Relaxed surfaces of LaDyAl2O6 (R32)

Miller indices refer to the conventional cell with roughly a = 5.3 Å, c = 12.9 Å. A slab's termination, or an adsorbate's site, needn't be the most stable one. Unless it was free, the lattice is the bulk crystal's, which may come from another functional.

A (10-14) slab (8 Al, 4 Dy, 4 La and 24 O atoms), relaxed in r2SCAN with the first 16 atoms held:
40
Lattice="5.3168 0 0 0 7.4936 0 0 0 25.955" pbc="T T F"
Al 2.658 1.821 11.655
Dy 0 3.696 11.657
O 2.29 3.696 11.657
Al 2.658 5.571 11.66
La 0 7.443 11.657
O 2.906 7.443 11.657
O 4.172 2.072 12.794
O 1.205 5.732 12.854
O 3.864 5.381 13.101
O 1.514 1.548 13.161
Al 0 1.799 14.3
O 0.248 3.671 14.298
La 2.658 3.671 14.298
Al 0 5.542 14.295
Dy 2.658 7.417 14.298
O 4.948 7.417 14.298
O 3.599 5.645 8.034
O 1.704 1.655 8.061
O 0.115 3.719 8.924
La 2.625 3.735 8.885
O 5.068 0.001 9.025
Dy 2.743 7.489 9.04
Al 0.209 1.809 9.087
Al 5.091 5.596 9.073
O 1.469 5.786 10.007
O 3.83 1.967 10.081
O 1.127 1.757 10.621
O 4.165 5.341 10.605
O 3.786 1.863 15.334
O 1.507 5.773 15.35
O 1.171 1.653 15.874
O 4.128 5.327 15.948
Al 2.867 1.811 16.868
Dy 0.084 3.624 16.915
O 2.409 3.619 16.93
Al 2.432 5.517 16.882
O 2.773 7.395 17.031
La 5.283 7.378 17.07
O 4.363 1.965 17.894
O 0.94 5.469 17.921

A (11-20) slab (8 Al, 4 Dy, 4 La and 24 O atoms), relaxed in r2SCAN with the first 16 atoms held:
40
Lattice="5.2808 0 0 -0.0721 7.4933 0 0 0 25.9652" pbc="T T F"
O 0 0 11.436
Dy 2.64 0 11.684
Al 5.26 1.872 11.684
La 2.604 3.747 11.684
Al -0.052 5.622 11.684
O -0.036 3.747 12.053
O 1.488 1.613 12.828
O 3.721 5.88 12.828
O 4.067 1.699 13.137
O 1.141 5.795 13.137
O 2.604 3.747 14.094
La 0 0 14.342
Al 2.625 1.875 14.342
Dy -0.036 3.747 14.342
Al 2.584 5.618 14.342
O 2.64 0 14.711
O 4.321 1.92 8.029
O 0.888 5.574 8.029
O 2.604 3.747 8.815
Dy -0.036 3.747 8.901
La 0 0 8.956
O 2.64 0 9.137
Al 2.834 1.94 9.09
Al 2.375 5.554 9.09
O 1.123 2.085 10.06
O 4.085 5.409 10.06
O 3.75 1.943 10.627
O 1.459 5.55 10.627
O 1.09 2.099 15.361
O 4.119 5.394 15.361
O 3.804 1.989 15.951
O 1.405 5.504 15.951
O 0 0 16.869
Al 0.188 1.899 16.916
Al 5.021 5.594 16.916
Dy 2.64 0 16.97
La 2.604 3.747 17.22
O -0.036 3.747 17.285
O 1.678 1.716 17.952
O 3.531 5.777 17.952

A (01-18) slab (14 Al, 7 Dy, 7 La and 42 O atoms), relaxed in r2SCAN with the first 26 atoms held:
70
Lattice="5.3168 0 0 0 13.0087 0 0 0 26.1447" pbc="T T F"
Al 0 7.568 11.549
Al 0 1.066 11.554
La 0 4.317 11.551
O 2.411 4.317 11.551
Dy 0 10.821 11.551
O 3.027 10.821 11.551
O 4.111 2.346 12.241
O 1.145 8.95 12.206
O 1.453 1.941 12.383
O 3.803 8.347 12.417
Al 2.658 3.222 13.069
O 0.369 6.475 13.072
Dy 2.658 6.475 13.072
Al 2.658 9.728 13.075
La 2.658 12.979 13.072
O 5.069 12.979 13.072
O 3.803 4.604 13.727
O 1.453 11.009 13.762
O 1.145 4.001 13.938
O 4.111 10.604 13.904
Dy 0 2.129 14.593
O 3.027 2.129 14.593
Al 0 5.382 14.596
La 0 8.633 14.593
O 2.411 8.633 14.593
Al 0 11.885 14.59
O 5.125 2.152 7.429
O 0.424 8.543 7.643
La 0.082 0.21 8.37
Al 5.237 3.329 8.65
O 3.094 6.667 8.604
Dy 5.247 6.717 8.642
O 2.375 0.343 8.678
Al 0.021 9.824 8.693
O 1.012 4.677 9.007
O 4.073 11.003 9.008
O 3.714 3.913 9.346
O 1.385 10.69 9.379
Al 2.639 5.388 9.866
Al 2.666 11.965 9.914
O 0.382 2.18 10.019
La 2.616 8.645 9.984
O 5.012 8.702 10.091
Dy 2.649 2.054 10.183
O 1.393 6.698 10.648
O 3.908 0.226 10.676
O 4.096 6.266 10.902
O 1.2 12.726 10.944
O 1.2 0.224 15.201
O 4.096 6.684 15.243
O 1.393 6.252 15.496
O 3.908 12.724 15.469
Dy 2.649 10.896 15.962
O 5.012 4.248 16.054
O 0.382 10.77 16.126
Al 2.666 0.985 16.231
La 2.616 4.305 16.161
Al 2.639 7.562 16.279
O 1.385 2.26 16.766
O 3.714 9.037 16.798
O 4.073 1.947 17.137
O 1.012 8.273 17.138
Al 0.021 3.126 17.452
Dy 5.247 6.233 17.503
O 3.094 6.283 17.541
Al 5.237 9.621 17.495
O 2.375 12.607 17.467
La 0.082 12.74 17.775
O 0.424 4.407 18.501
O 5.125 10.798 18.715

A (02-21) slab (20 Al, 10 Dy, 10 La and 60 O atoms), relaxed in r2SCAN with the first 36 atoms held:
100
Lattice="5.3168 0 0 0 17.46 0 0 0 26.9718" pbc="T T F"
O 3.803 5.884 11.534
O 1.145 14.614 11.534
Al 0 4.745 11.786
Al 2.658 13.475 11.786
O 1.453 3.593 12.141
O 4.111 12.323 12.141
La 0 7.92 12.353
O 2.411 7.92 12.353
La 2.658 16.65 12.353
O 5.069 16.65 12.353
O 4.111 3.518 12.564
O 1.453 12.248 12.564
Al 2.658 2.366 12.92
Al 0 11.096 12.92
O 1.145 1.227 13.171
O 3.803 9.957 13.171
O 0.369 5.536 13.486
Dy 2.658 5.536 13.486
Dy 0 14.266 13.486
O 3.027 14.266 13.486
O 3.803 1.114 13.8
O 1.145 9.844 13.8
Al 2.658 8.705 14.052
Al 0 17.435 14.052
O 4.111 7.553 14.408
O 1.453 16.283 14.408
La 0 3.151 14.619
O 2.411 3.151 14.619
La 2.658 11.881 14.619
O 5.069 11.881 14.619
O 1.453 7.478 14.83
O 4.111 16.208 14.83
Al 0 6.326 15.186
Al 2.658 15.056 15.186
O 3.803 5.187 15.438
O 1.145 13.917 15.438
O 3.165 13.232 7.844
O 0.616 4.551 7.935
O 2.488 17.012 7.904
La 0.174 17.321 7.963
O 3.986 1.948 8.456
Al 0.012 3.082 8.589
Al 2.623 11.768 8.607
O 1.134 10.855 8.698
Dy 2.641 15.014 8.949
O 0.371 15.081 8.943
O 1.266 1.885 9.04
Dy 0.007 6.345 8.998
O 3.166 6.124 9.05
O 3.923 10.763 9.275
Al 2.764 0.771 9.405
Al 0.066 9.629 9.602
O 1.26 8.231 9.683
O 4.214 17.146 9.892
La 2.601 4.038 10.011
La 5.25 12.745 9.986
O 5.017 3.741 10.212
O 2.334 12.64 10.179
O 4.04 8.421 10.273
O 1.438 17.097 10.313
Al 2.664 7.172 10.498
Al 0.026 15.865 10.679
O 1.135 5.93 10.87
O 3.804 14.727 10.895
Dy 0.007 1.566 11.245
O 3.037 1.592 11.156
Dy 2.701 10.269 11.215
O 0.415 10.278 11.266
O 0.415 0.793 15.706
Dy 0.007 9.505 15.727
Dy 2.701 0.802 15.757
O 3.037 9.479 15.815
O 1.135 5.141 16.102
O 3.804 13.804 16.076
Al 0.026 12.667 16.293
Al 2.664 3.899 16.474
O 4.04 2.65 16.699
O 1.438 11.434 16.659
O 5.017 7.33 16.76
O 2.334 15.891 16.792
La 2.601 7.033 16.961
La 5.25 15.786 16.986
O 4.214 11.385 17.08
O 1.26 2.84 17.289
Al 0.066 1.442 17.369
Al 2.764 10.3 17.567
O 3.923 0.308 17.697
O 3.166 4.947 17.922
O 1.266 9.187 17.932
Dy 0.007 4.726 17.974
O 0.371 13.451 18.029
Dy 2.641 13.517 18.023
O 1.134 0.216 18.274
Al 0.012 7.989 18.382
Al 2.623 16.763 18.365
O 3.986 9.123 18.516
O 0.616 6.52 19.036
La 0.174 11.21 19.008
O 2.488 11.519 19.068
O 3.165 15.3 19.128
